Relaxed structures from a DFT study of interstitial F in SiGe (F-43m); an ordered alloy

They can include metastable forms, forms that only their symmetry keeps from distorting, and reference structures, such as a clean host or a free molecule. Many lattices were held, and may come from another functional. Learned potentials proposed many of the starting structures, and made any amorphous part.

A supercell with the defect (1 F, 108 Ge and 108 Si atoms, charge +1), relaxed in r2SCAN:
217
Lattice="-0.0001 0 -16.6403 16.6402 0 0.0001 0 -16.6402 0" pbc="T T T"
Ge 5.579 -16.624 -16.623
Ge 11.09 -16.638 -16.638
Ge 8.331 -13.859 -16.636
Ge 2.792 -13.833 -16.623
Ge 0.001 -11.091 -16.637
Ge 5.556 -11.082 -16.636
Ge 2.776 -8.324 -16.638
Ge 8.323 -2.773 -16.637
Ge 0.011 -16.545 -16.544
Ge 2.867 -2.764 -16.546
Si 12.482 -15.255 -15.256
Si 9.715 -12.475 -15.25
Si 15.255 -12.48 -15.255
Si 1.387 -9.706 -15.251
Si 12.482 -9.706 -15.254
Si 4.159 -6.932 -15.255
Si 9.708 -6.931 -15.254
Si 15.255 -6.931 -15.254
Si 6.934 -4.158 -15.255
Si 12.484 -4.158 -15.255
Si 9.708 -1.386 -15.252
Si 1.419 -15.184 -15.186
Si 6.955 -15.239 -15.238
Si 4.175 -12.457 -15.238
Si 6.939 -9.698 -15.25
Si 1.386 -4.145 -15.249
Si 4.228 -1.358 -15.187
Si 15.27 -1.388 -15.25
Ge 8.331 -16.637 -13.858
Ge 5.554 -13.86 -13.86
Ge 11.099 -13.866 -13.866
Ge 2.778 -11.082 -13.858
Ge 8.324 -11.091 -13.866
Ge 13.867 -11.096 -13.87
Ge 0.002 -8.32 -13.867
Ge 5.549 -8.316 -13.865
Ge 11.093 -8.322 -13.871
Ge 2.774 -5.545 -13.871
Ge 8.319 -5.547 -13.871
Ge 13.87 -5.545 -13.869
Ge 0.004 -2.771 -13.856
Ge 11.095 -2.773 -13.868
Ge 13.869 -0.002 -13.871
Ge 2.79 -16.626 -13.839
Ge 0 -13.829 -13.83
Ge 5.585 -2.775 -13.831
Si 15.256 -15.253 -12.48
Si 4.174 -15.239 -12.461
Si 9.715 -15.249 -12.476
Si 1.396 -12.46 -12.461
Si 6.939 -12.474 -12.475
Si 12.483 -12.48 -12.481
Si 4.165 -9.697 -12.475
Si 9.708 -9.705 -12.481
Si 15.253 -9.709 -12.485
Si 1.387 -6.932 -12.482
Si 6.934 -6.93 -12.481
Si 12.478 -6.935 -12.487
Si 4.161 -4.158 -12.48
Si 9.704 -4.159 -12.485
Si 15.253 -4.161 -12.479
Si 1.392 -1.381 -12.473
Si 6.952 -1.378 -12.462
Si 12.481 -1.386 -12.483
Ge 0.001 -16.637 -11.091
Ge 5.554 -16.638 -11.084
Ge 2.777 -13.86 -11.084
Ge 8.323 -13.866 -11.09
Ge 13.867 -13.87 -11.096
Ge 5.549 -11.091 -11.09
Ge 11.093 -11.096 -11.096
Ge 16.638 -11.092 -11.09
Ge 2.774 -8.316 -11.091
Ge 8.318 -8.322 -11.096
Ge 13.862 -8.326 -11.102
Ge 0 -5.55 -11.096
Ge 11.088 -5.551 -11.102
Ge 5.545 -5.547 -11.095
Ge 2.777 -2.773 -11.091
Ge 8.322 -2.776 -11.09
Ge 13.864 -2.774 -11.097
Ge 11.098 -0.001 -11.092
Si 1.387 -15.251 -9.706
Si 12.482 -15.252 -9.708
Si 6.937 -15.25 -9.7
Si 4.163 -12.476 -9.7
Si 9.708 -12.48 -9.707
Si 15.253 -12.485 -9.708
Si 1.39 -9.716 -9.716
Si 6.933 -9.705 -9.706
Si 12.478 -9.71 -9.711
Si 4.161 -6.93 -9.706
Si 9.703 -6.935 -9.711
Si 15.249 -6.943 -9.722
Si 1.386 -4.163 -9.711
Si 6.928 -4.159 -9.708
Si 12.469 -4.162 -9.722
Si 4.161 -1.386 -9.706
Si 9.696 -1.383 -9.718
Si 15.25 -1.387 -9.712
Ge 2.776 -16.639 -8.323
Ge 0 -13.87 -8.317
Ge 5.548 -13.866 -8.316
Ge 11.093 -13.871 -8.322
Ge 2.774 -11.093 -8.316
Ge 8.318 -11.096 -8.322
Ge 13.863 -11.102 -8.325
Ge 5.543 -8.321 -8.321
Ge 11.088 -8.326 -8.326
Ge 16.629 -8.347 -8.346
Ge 8.312 -5.551 -8.325
Ge 13.85 -5.563 -8.346
Ge 2.773 -5.544 -8.321
Ge 5.544 -2.773 -8.317
Ge 11.065 -2.783 -8.349
Ge 16.636 -2.779 -8.329
Ge 8.32 -0.001 -8.316
Ge 13.868 -0.001 -8.324
Si 1.392 -6.98 -6.982
Si 15.234 -4.177 -6.971
Si 12.43 -1.38 -6.985
Si 4.158 -15.254 -6.932
Si 9.706 -15.252 -6.934
Si 15.254 -15.257 -6.927
Si 1.386 -12.482 -6.933
Si 6.933 -12.48 -6.933
Si 12.478 -12.486 -6.936
Si 4.161 -9.706 -6.933
Si 9.703 -9.71 -6.936
Si 15.249 -9.72 -6.943
Si 6.927 -6.934 -6.936
Si 12.471 -6.941 -6.943
Si 4.156 -4.157 -6.926
Si 9.693 -4.162 -6.944
Si 1.382 -1.391 -6.948
Si 6.93 -1.386 -6.933
Ge 11.089 -11.102 -5.551
Ge 8.312 -8.325 -5.551
Ge 13.851 -8.345 -5.563
Ge 11.069 -5.562 -5.563
Ge 16.604 -5.632 -5.632
Ge 13.778 -2.807 -5.637
Ge 2.771 -13.872 -5.544
Ge 8.319 -13.87 -5.549
Ge 13.869 -13.87 -5.545
Ge 0 -11.097 -5.55
Ge 5.544 -11.096 -5.549
Ge 2.772 -8.323 -5.546
Ge 5.544 -5.545 -5.544
Ge 2.76 -2.761 -5.545
Ge 8.317 -2.774 -5.55
Ge 0.011 -0.014 -5.546
Ge 5.542 -0.002 -5.544
Ge 11.09 -0.002 -5.548
Si 1.389 -4.278 -4.273
Si 15.133 -1.388 -4.278
Si 6.935 -15.253 -4.16
Si 12.483 -15.256 -4.162
Si 4.16 -12.479 -4.159
Si 9.705 -12.484 -4.162
Si 15.253 -12.479 -4.161
Si 1.386 -9.711 -4.164
Si 6.929 -9.708 -4.162
Si 12.471 -9.72 -4.165
Si 15.237 -6.97 -4.178
Si 4.158 -6.93 -4.16
Si 9.693 -6.942 -4.165
Si 6.934 -4.16 -4.161
Si 12.444 -4.176 -4.18
Si 9.702 -1.387 -4.164
Si 1.387 -15.253 -4.142
Si 4.161 -1.385 -4.14
Ge 16.225 -3.19 -3.184
Ge 8.323 -16.637 -2.773
Ge 2.891 -16.523 -2.755
Ge 0.005 -13.857 -2.77
Ge 11.096 -13.87 -2.774
Ge 5.595 -13.82 -2.776
Ge 2.777 -11.091 -2.773
Ge 8.329 -11.086 -2.776
Ge 13.865 -11.097 -2.774
Ge 5.545 -8.319 -2.773
Ge 11.074 -8.34 -2.784
Ge 16.637 -8.33 -2.778
Ge 2.765 -5.551 -2.762
Ge 8.317 -5.55 -2.774
Ge 13.794 -5.621 -2.809
Ge 5.557 -2.77 -2.769
Ge 11.085 -2.778 -2.779
Ge 13.864 -0.012 -2.765
F 0.757 -1.994 -2.143
Si 9.708 -15.251 -1.387
Si 15.269 -15.253 -1.391
Si 4.245 -15.168 -1.351
Si 1.392 -12.472 -1.382
Si 6.96 -12.453 -1.378
Si 12.481 -12.482 -1.388
Si 4.163 -9.706 -1.387
Si 9.703 -9.71 -1.385
Si 15.251 -9.711 -1.388
Si 12.44 -6.973 -1.383
Si 1.384 -6.949 -1.391
Si 6.931 -6.932 -1.387
Si 15.15 -4.266 -1.371
Si 9.703 -4.162 -1.388
Si 4.162 -4.144 -1.389
Si 6.942 -1.38 -1.382
Si 12.465 -1.39 -1.392
Si 1.697 -1.074 -1.088
Ge 13.869 -13.872 -0.003
Ge 11.098 -11.093 0
Ge 8.322 -8.316 0
Ge 13.87 -8.322 -0.002
Ge 0.014 -5.553 -0.005
Ge 5.543 -5.545 -0.001
Ge 11.093 -5.545 -0.002
Ge 13.863 -2.761 -0.007
